Relaxed structures: amorphous Si62Ca29Zr9 oxide

A learned potential made each cell by melting and quenching, and DFT then relaxed it at 0 K.

A cell of the glass, with its volume free (Ca11O63Si23Zr3), relaxed in r2SCAN+rVV10:
100
Lattice="11.148 0 0 0 11.148 0 0 0 11.148" pbc="T T T"
O 8.33 2.283 0.15
O 9.514 5.608 0.191
O 5.451 7.939 0.187
O 10.909 0.448 0.832
Si 6.93 2.731 0.75
O 4.881 5.213 0.945
O 9.371 9.263 0.934
Si 4.583 1.126 1.179
O 6.199 1.359 1.369
Si 10.138 5.332 1.675
O 3.843 2.373 1.812
O 10.737 3.774 1.816
O 0.358 6.263 1.773
O 6.93 3.857 1.942
O 4.19 10.865 1.922
Si 5.829 5.055 2.237
Si 0.134 0.262 2.378
Ca 5.743 8.534 2.379
Si 9.296 9.286 2.527
O 1.541 10.61 2.587
O 6.516 6.428 2.726
O 9.267 5.648 2.922
Si 0.371 7.161 3.106
O 9.986 10.687 3.108
Si 3.078 10.789 3.136
O 0.297 1.656 3.167
O 1.788 7.895 3.195
O 7.88 9.08 3.25
Si 10.761 3.101 3.322
O 10.288 8.182 3.252
O 5.009 4.442 3.595
O 3.68 9.404 3.78
O 9.27 3.062 3.898
O 4.146 6.933 3.892
O 3.167 0.785 4.22
Ca 8.172 6.901 4.249
Si 3.001 8.031 4.241
Ca 5.171 1.93 4.27
O 0.621 3.723 4.456
O 0.344 6.345 4.53
Si 4.266 5.463 4.596
O 5.981 10.773 4.765
Ca 8.336 0.046 4.928
O 2.733 5.073 4.87
O 7.291 2.084 5.197
Si 1.15 5.074 5.178
Si 8.383 3.238 5.254
O 7.59 4.726 5.384
Ca 1.989 1.666 5.793
O 2.592 7.981 5.807
O 5.143 5.645 5.972
O 10.165 0.761 6.088
O 3.954 2.814 6.087
O 5.577 8.279 6.066
Si 5.837 9.905 6.08
O 9.403 3.24 6.524
O 9.082 7.529 6.468
Si 6.528 5.035 6.599
O 0.855 5.291 6.713
Ca 0.281 7.482 6.72
O 7.282 10.227 6.905
O 4.534 10.177 7.087
Si 10.09 1.887 7.226
Zr 3.974 8.151 7.436
Si 4.594 3.039 7.548
O 6.114 3.763 7.469
O 0.586 2.23 7.621
O 7.27 5.938 7.714
Si 8.331 7.183 7.834
O 2.653 0.789 8.127
O 5.239 1.646 8.098
O 1.96 7.706 8.31
Si 7.556 9.879 8.519
O 9.345 1.656 8.614
O 3.691 3.844 8.605
Ca 1.441 4.324 8.566
O 7.337 8.254 8.566
Si 1.373 1.395 8.901
O 9.469 6.753 8.943
Zr 4.426 0.082 8.991
O 4.669 6.912 8.974
Ca 7.276 2.042 9.081
O 9.057 10.049 9.055
O 10.358 4.199 9.294
O 6.482 10.778 9.313
O 0.409 0.249 9.438
O 3.945 9.229 9.373
Si 10.237 5.653 9.868
Si 1.52 7.547 9.877
O 1.597 2.542 10.018
O 0.677 6.133 9.957
Ca 6.202 5.712 10.32
Si 4.283 7.893 10.279
O 0.53 8.693 10.368
Zr 10.396 10.151 10.519
O 6.097 3.343 10.613
Ca 10.401 2.417 10.696
O 4.199 0.981 10.755
O 2.824 7.391 10.834
Ca 3.689 3.479 10.98

A cell of the glass, with its volume free (Ca10O62Si22Zr4), relaxed in r2SCAN+rVV10:
98
Lattice="11.1113 0 0 0 11.1113 0 0 0 11.1113" pbc="T T T"
Ca 9.221 9.194 0.095
O 8.785 0.405 0.152
Si 6.287 6.01 0.577
O 4.716 5.552 0.74
O 1.324 3.648 0.941
O 6.213 7.631 1.039
O 3.283 0.754 1.149
O 6.501 1.57 1.204
O 7.021 10.03 1.239
Si 7.663 0.431 1.296
O 7.389 5.161 1.38
O 4.601 3.341 2
Si 6.843 8.667 2.121
O 8.422 8.157 2.239
Si 5.703 2.281 2.445
Si 0.844 4.042 2.499
O 4.049 9.852 2.487
O 10.464 4.559 2.607
Si 3.586 0.276 2.652
O 8.394 0.535 2.715
Zr 4.049 5.312 2.671
O 2.103 5.052 2.794
O 4.136 7.247 3.017
O 4.856 1.117 3.261
O 10.686 8.092 3.312
O 1.985 8.606 3.347
O 1.088 2.689 3.398
Ca 8.393 4.734 3.453
Si 3.592 8.658 3.479
O 6.78 2.756 3.568
O 6.342 8.836 3.634
O 2.321 0.396 3.662
Si 9.128 8.161 3.741
O 10.718 0.484 3.828
Si 9.156 0.142 4.091
O 5.591 5.203 4.05
Si 0.986 1.289 4.177
Si 0.834 8.079 4.294
O 8.94 9.658 4.365
O 8.747 6.915 4.66
O 1.015 6.554 4.863
O 3.911 9.103 5.003
O 8.354 0.943 5.235
O 3.299 4.965 5.187
Zr 6.557 1.842 5.366
Si 4.936 4.889 5.473
O 0.685 9.044 5.615
Zr 5.91 9.365 5.585
O 5.531 0.171 5.695
O 1.199 1.312 5.746
O 9.062 3.939 5.654
Si 2.036 5.779 5.868
O 5.451 3.496 6.06
Ca 2.852 10.934 6.156
Ca 9.962 5.972 6.372
O 5.222 6.059 6.612
O 2.758 6.985 6.727
O 1.13 4.901 6.841
O 7.443 9.372 6.818
O 7.478 2.48 7.224
Si 8.902 3.436 7.17
Si 0.196 8.938 7.185
O 4.955 8.572 7.323
O 3.388 1.602 7.376
Si 4.224 7.144 7.434
O 9.915 9.729 7.373
Ca 1.291 2.679 7.511
O 0.06 7.44 7.701
O 10.017 2.494 7.873
Si 8.425 9.746 8.016
O 1.354 9.83 7.981
O 8.58 4.769 8.065
O 8.291 0.263 8.441
Ca 6.212 4.834 8.357
O 5.761 1.006 8.463
Si 7.256 1.534 8.582
Si 4.363 1.885 8.59
Ca 1.554 6.156 8.897
O 4.736 3.389 9.021
O 4.066 6.707 8.955
O 0.792 1.106 9.105
O 8.076 8.912 9.343
Si 1.02 10.646 9.396
O 1.729 3.918 9.564
Zr 9.892 1.321 9.694
O 7.886 2.433 9.733
Ca 5.75 8.39 9.754
O 3.647 1.335 9.958
O 10.674 10.297 9.996
O 6.757 6.066 10.137
O 2.186 10.295 10.436
Ca 8.755 4.683 10.506
O 10.981 5.493 10.46
O 4.793 10.105 10.637
O 10.396 2.974 10.663
Si 0.538 4.037 10.666
Si 3.578 11.064 10.832
Ca 3.553 3.445 10.999

A cell of the glass, with its volume free (Ca11O63Si23Zr3), relaxed in r2SCAN+rVV10:
100
Lattice="11.1036 0 0 0 11.1036 0 0 0 11.1036" pbc="T T T"
O 2.675 1.457 0.086
O 5.943 0.996 0.488
Ca 7.903 4.387 0.927
O 7.984 7.306 0.878
Zr 1.546 9.013 0.899
Si 7.56 1.015 0.967
O 5.643 4.095 1.023
O 8.156 10.695 1.153
O 3.463 5.599 1.343
Si 10.675 5.056 1.528
O 1.113 4.658 1.646
O 2.647 10.479 1.606
Si 2.732 1.131 1.762
Si 4.918 5.303 1.871
O 11.039 10.059 1.928
O 3.162 2.847 1.978
O 9.791 3.82 1.961
Ca 8.969 8.883 1.992
O 7.363 2.07 2.205
O 1.228 1.28 2.439
O 10.403 6.464 2.353
O 5.781 6.574 2.429
Zr 5.269 2.501 2.527
O 4.201 0.807 2.559
O 1.482 7.922 2.703
Si 0.268 0.095 3.062
Zr 2.48 4.526 3.205
O 7.674 4.878 3.212
O 4.663 4.406 3.271
Si 0.254 7.191 3.448
Si 6.961 6.259 3.524
Ca 3.697 9.851 3.594
O 10.089 0.692 3.82
Ca 9.016 2.739 3.769
O 7.854 7.642 3.752
O 1.277 10.497 4.243
O 10.31 8.103 4.321
O 0.809 5.939 4.384
O 5.332 2.335 4.586
O 2.228 3.567 4.809
O 3.286 6.033 4.784
O 5.354 10.725 4.897
O 3.119 0.98 5.05
O 6.279 6.099 5.056
Si 8.841 7.973 5.064
Si 4.72 1.02 5.317
Ca 4.591 4.359 5.548
Si 1.838 0.159 5.603
Si 1.931 6.306 5.576
O 8.462 9.327 5.786
O 1.652 7.84 5.895
O 8.691 6.612 6
Ca 9.847 0.036 6.129
O 7.84 1.475 6.072
O 9.689 3.29 6.16
O 0.726 1.028 6.294
Si 7.294 5.855 6.314
O 7.25 4.222 6.545
Ca 0.813 3.161 6.596
O 2.506 10.117 6.553
Ca 6.696 10.481 6.71
Si 8.263 2.868 6.75
O 1.684 5.436 6.938
O 4.882 1.214 6.966
Si 1.578 8.9 7.133
O 5.509 8.82 7.347
O 0.091 9.414 7.383
O 4.06 3.651 7.633
O 6.542 6.359 7.651
Si 4.075 2.122 8.072
O 7.97 2.726 8.401
Si 5.79 7.69 8.372
O 2.299 8.194 8.402
Si 1.263 5.299 8.536
O 9.339 0.429 8.572
O 2.723 1.349 8.584
O 0.006 6.301 8.727
O 1.079 3.77 8.874
Ca 6.042 4.367 8.906
O 4.515 6.874 8.995
O 6.814 0.357 9.17
Si 8.203 1.314 9.229
O 5.039 2.185 9.439
Ca 10.496 9.823 9.395
O 2.362 5.853 9.625
Si 3.067 7.349 9.552
O 9.052 7.458 9.594
O 6.636 8.115 9.694
Si 2.674 0.381 9.941
O 4.218 10.841 9.929
Si 5.49 0.717 10.066
Si 10.432 6.79 10.115
O 1.48 10.442 10.142
O 7.272 5.542 10.196
Si 7.664 7.093 10.447
O 8.27 1.839 10.794
O 0.071 8.032 10.854
Ca 2.423 3.897 11.041
O 3.007 8.08 10.96
O 10.274 5.479 11.082

A cell of the glass, with its volume free (Ca11O63Si23Zr3), relaxed in r2SCAN+rVV10:
100
Lattice="11.531 0 0 0 11.531 0 0 0 11.531" pbc="T T T"
O 4.398 8.81 0.401
O 2.416 10.594 0.434
O 4.218 6.215 0.534
O 8.877 8.849 0.605
O 9.401 4.393 0.662
O 11.157 6.536 0.874
Si 10.306 9.444 0.932
O 0.68 3.656 1.041
Si 3.749 4.592 1.147
Si 6.19 0.356 1.233
O 10.264 11.074 1.177
O 9.138 1.864 1.282
Si 4.864 7.513 1.263
O 6.452 7.492 1.305
O 6.224 1.968 1.474
O 3.186 2.972 1.522
O 7.647 11.249 1.648
O 1.247 1.192 1.763
Si 9.148 3.387 1.888
O 5.223 4.392 1.872
Si 9.119 0.406 1.97
Si 1.635 2.722 1.97
O 2.641 5.328 2.129
Si 10.652 7.084 2.307
O 10.887 8.73 2.286
O 5.208 11.274 2.324
Ca 3 11.482 2.407
Si 6.163 3.246 2.46
O 7.681 3.801 2.569
O 9.138 6.781 2.728
O 4.306 7.774 2.785
Ca 7.741 8.475 2.782
O 10.097 3.442 3.179
O 1.518 3.252 3.52
O 9.147 0.34 3.558
O -0.001 6.45 3.56
Zr 1.605 5.315 3.774
O 5.739 2.773 3.995
Ca 6.85 0.183 4.131
Ca 9.229 5.182 4.301
Si 4.348 7.286 4.312
O 2.981 0.519 4.57
O 5.729 6.49 4.612
O 2.945 6.596 4.713
O 6.784 9.529 4.709
Ca 9.928 1.917 4.968
O 4.321 8.592 5.324
Si 6.546 2.968 5.441
O 7.67 1.854 5.478
Ca 1.8 2.327 5.524
O 7.117 4.494 5.497
O 8.229 6.82 5.647
O 1.264 4.69 5.716
Si 6.814 6.082 5.787
Si 5.647 9.461 5.83
O 0.179 0.897 5.977
O 10.22 4.018 6
O 5.021 10.987 5.963
Si 3.453 11.479 5.97
Ca 1.995 8.231 6.238
O 2.406 10.433 6.633
O 5.476 2.808 6.664
Si 0.018 4.464 6.725
O 11.329 9.309 6.733
O 3.384 1.274 6.989
O 6.128 6.317 7.232
Ca 9.696 7.764 7.198
O 6.074 8.929 7.289
Zr 0.482 11.042 7.329
O 11.287 5.873 7.581
O 0.686 3.307 7.685
Si 4.595 2.057 7.77
O 2.203 6.917 8.005
Si 6.456 7.613 8.217
O 8.018 7.71 8.648
O 5.37 0.958 8.694
O 3.857 3.15 8.72
Si 0.835 6.466 8.697
O 11.391 1.014 8.838
Si 0.231 2.556 9.069
O 11.51 7.79 9.218
O 1.036 10.311 9.234
O 5.599 7.419 9.556
O 10.712 3.457 9.864
Ca 3.609 6.377 9.854
O 4.046 10.459 9.892
O 1.611 2.474 10.037
O 1.099 5.536 9.968
Si 0.787 8.959 10.027
Si 4.828 0.331 10.105
Si 3.183 2.851 10.196
O 2.293 8.419 10.464
O 3.854 1.475 10.74
Ca 7.586 7.529 10.938
O 3.535 4.216 11.003
Si 3.293 9.606 11.088
O 6.006 0.077 11.178
Ca 0.664 0.317 11.248
O 11.413 9.403 11.284
Zr 11.213 4.761 11.387

A cell of the glass, with its volume free (Ca10O64Si23Zr4), relaxed in r2SCAN+rVV10:
101
Lattice="11.1596 0 0 0 11.1596 0 0 0 11.1596" pbc="T T T"
Zr 8.844 7.515 0.105
O 8.141 9.459 0.234
Zr 4.503 3.741 0.442
O 4.945 7.958 0.621
O 11.135 7.171 0.661
O 3.793 1.733 0.812
O 8.576 5.612 0.889
Ca 1.198 2.007 1.007
O 2.007 8.736 0.982
O 7.926 1.305 1.334
O 6.289 4.556 1.285
Si 0.989 7.757 1.786
O 3.686 4.677 1.984
Si 7.658 4.978 2.029
O 4.931 10.758 2.041
Si 3.721 0.735 2.096
O 2.215 0.236 2.163
O 10.544 1.448 2.164
Ca 5.048 6.572 2.256
O 8.827 7.862 2.331
Si 9.072 0.905 2.402
O 1.557 6.616 2.727
O 0.139 8.89 2.673
O 9.129 10.484 2.709
O 8.521 3.846 2.844
Si 9.708 9.035 3.003
O 1.327 3.461 3.057
O 6.243 8.446 3.167
Si 5.194 9.673 3.234
O 7.124 5.932 3.261
O 3.98 1.546 3.476
O 6.245 2.854 3.574
Zr 2.46 4.933 3.611
O 3.697 9.054 3.56
O 8.616 1.549 3.895
Ca 1.633 10.237 3.942
Si 7.794 2.95 3.988
Ca 11.034 2.303 4.2
Si 4.854 2.549 4.339
O 3.826 6.546 4.312
Zr 7.77 7.521 4.283
O 9.514 8.62 4.564
O 5.655 10.408 4.625
O 4.018 3.849 4.775
Si 3.383 7.99 4.847
O 1.861 8.335 5.196
O 0.693 0.497 5.389
O 7.963 3.584 5.475
O 1.395 5.306 5.592
O 5.38 1.889 5.749
O 8.85 6.106 5.663
Ca 11.132 7.382 5.761
O 4.365 8.532 6.04
O 6.952 8.459 5.997
Si 5.678 9.481 5.993
O 3.21 0.503 6.162
O 1.654 2.716 6.166
O 10.453 3.892 6.167
Si 8.926 4.598 6.337
Si 1.708 1.08 6.476
Si 0.903 4.112 6.528
Si 4.667 0.873 6.827
Ca 4.779 3.914 6.963
O 5.523 10.666 7.124
O 10.133 8.338 7.449
Ca 7.962 7.16 7.803
O 8.606 4.677 7.894
O 5.92 5.639 7.893
O 1.499 0.853 8.056
O 4.537 1.805 8.121
O 1.063 4.263 8.153
O 3.37 5.366 8.308
Si 9.883 9.35 8.647
O 8.238 9.553 8.715
O 10.476 10.856 8.668
Si 4.762 6.08 8.917
O 4.583 7.659 9.114
Si 0.504 0.587 9.326
Si 2.197 4.741 9.299
Ca 10.235 3.927 9.479
O 10.123 6.227 9.695
O 1.465 8.193 9.658
O 7.488 0.564 10.031
Ca 4.776 0.685 10.033
O 7.474 7.082 9.983
O 5.926 9.77 9.954
O 0.14 1.95 10.059
Ca 7.255 4.853 10.07
Si 0.277 7.093 10.145
O 10.285 8.609 10.059
Si 7.514 10.094 10.084
O 1.389 5.799 10.174
O 2.804 3.615 10.278
O 4.978 5.264 10.302
O 3.552 9.743 10.299
Si 4.816 8.647 10.393
O 8.541 3.035 10.513
O 1.265 10.812 10.459
Si 2.006 9.37 10.638
O 6.036 2.462 10.85
Si 7.569 1.886 11.001

A cell of the glass, with its volume free (Ca11O63Si23Zr3), relaxed in r2SCAN+rVV10:
100
Lattice="11.353 0 0 0 11.353 0 0 0 11.353" pbc="T T T"
Ca 2.152 7.034 0.015
O 3.075 4.55 0.102
O 6.007 5.249 0.173
O 10.356 6.642 0.16
O 4.38 7.389 0.238
O 4.26 10.193 0.269
O 1.131 2.79 0.431
Si 5.891 6.81 0.572
O 10.264 9.842 0.879
O 7.948 3.602 1.06
Si 1.897 4.056 1.119
O 0.913 5.315 1.327
Si 10.998 6.359 1.578
Zr 6.415 4.513 2.049
O 5.463 2.725 2.118
O 6.306 6.709 2.131
O 0.505 7.649 2.102
Si 9.863 10.523 2.248
O 8.234 10.473 2.443
O 10.441 0.695 2.468
O 2.499 3.587 2.507
Ca 3.902 10.491 2.622
O 9.999 5.882 2.722
O 1.93 9.69 2.713
O 10.304 3.321 2.969
Si 0.704 8.825 3.232
O 5.764 9.343 3.195
O 6.069 0.444 3.302
Si 5.264 1.821 3.403
O 3.622 1.382 3.451
O 7.861 4.606 3.532
O 10.625 9.667 3.488
Si 6.952 10.399 3.46
Si 10.726 1.871 3.575
Si 9.499 4.603 3.595
O 4.978 5 3.663
Si 2.481 2.572 3.761
O 1.012 1.935 3.91
Ca 5.138 7.319 3.977
O 0.965 8.118 4.688
O 5.548 2.645 4.779
O 9.9 1.585 4.917
Si 4.668 4.057 4.939
O 7.622 10.263 4.922
O 3.107 3.475 4.975
O 9.76 4.822 5.162
O 3.492 7.555 5.544
Ca 7.57 5.614 5.629
Ca 9.885 10.824 5.618
O 6.488 7.624 5.815
Si 2.118 8.308 5.824
O 2.371 9.922 5.997
O 5.233 4.823 6.224
Ca 9.795 3.162 6.582
Zr 6.705 9.406 6.626
O 5.24 10.82 6.629
O 0.327 0.184 6.695
Si 1.747 11 7.067
O 2.979 0.744 7.311
O 1.492 7.82 7.289
O 8.364 10.388 7.386
O 8.127 4.553 7.529
Ca 4.634 6.745 7.475
Si 4.476 0.31 7.729
Ca 5.805 3.94 8.191
O 5.426 1.567 8.298
O 9.382 1.252 8.373
O 5.937 8.782 8.396
O 1.693 10.16 8.517
O 10.806 3.492 8.566
Si 7.992 5.715 8.715
O 6.438 6.058 8.682
O 9.039 6.941 8.702
Si 1.81 8.524 8.726
O 3.996 4.945 8.835
Si 8.702 11.137 8.773
O 3.325 8.097 9.198
O 4.299 10.838 9.2
Si 10.335 2.196 9.34
Ca 10.803 5.69 9.448
O 2.447 2.934 9.496
O 7.284 0.14 9.585
Si 6.282 1.392 9.727
O 1.585 5.56 9.709
O 9.633 10.243 9.667
O 0.286 1.292 9.827
Si 2.809 4.54 9.773
O 7.009 2.803 9.948
O 0.823 8.262 9.966
O 8.527 4.887 10.084
Zr 5.041 8.79 10.133
Si 1.609 1.987 10.469
Ca 0.262 10.4 10.586
Si 3.995 0.119 10.703
O 9.498 2.499 10.684
Ca 9.027 8.296 10.711
O 2.487 0.667 10.912
O 5.15 1.233 10.883
Si 8.226 3.506 10.873
O 6.722 7.969 11.074
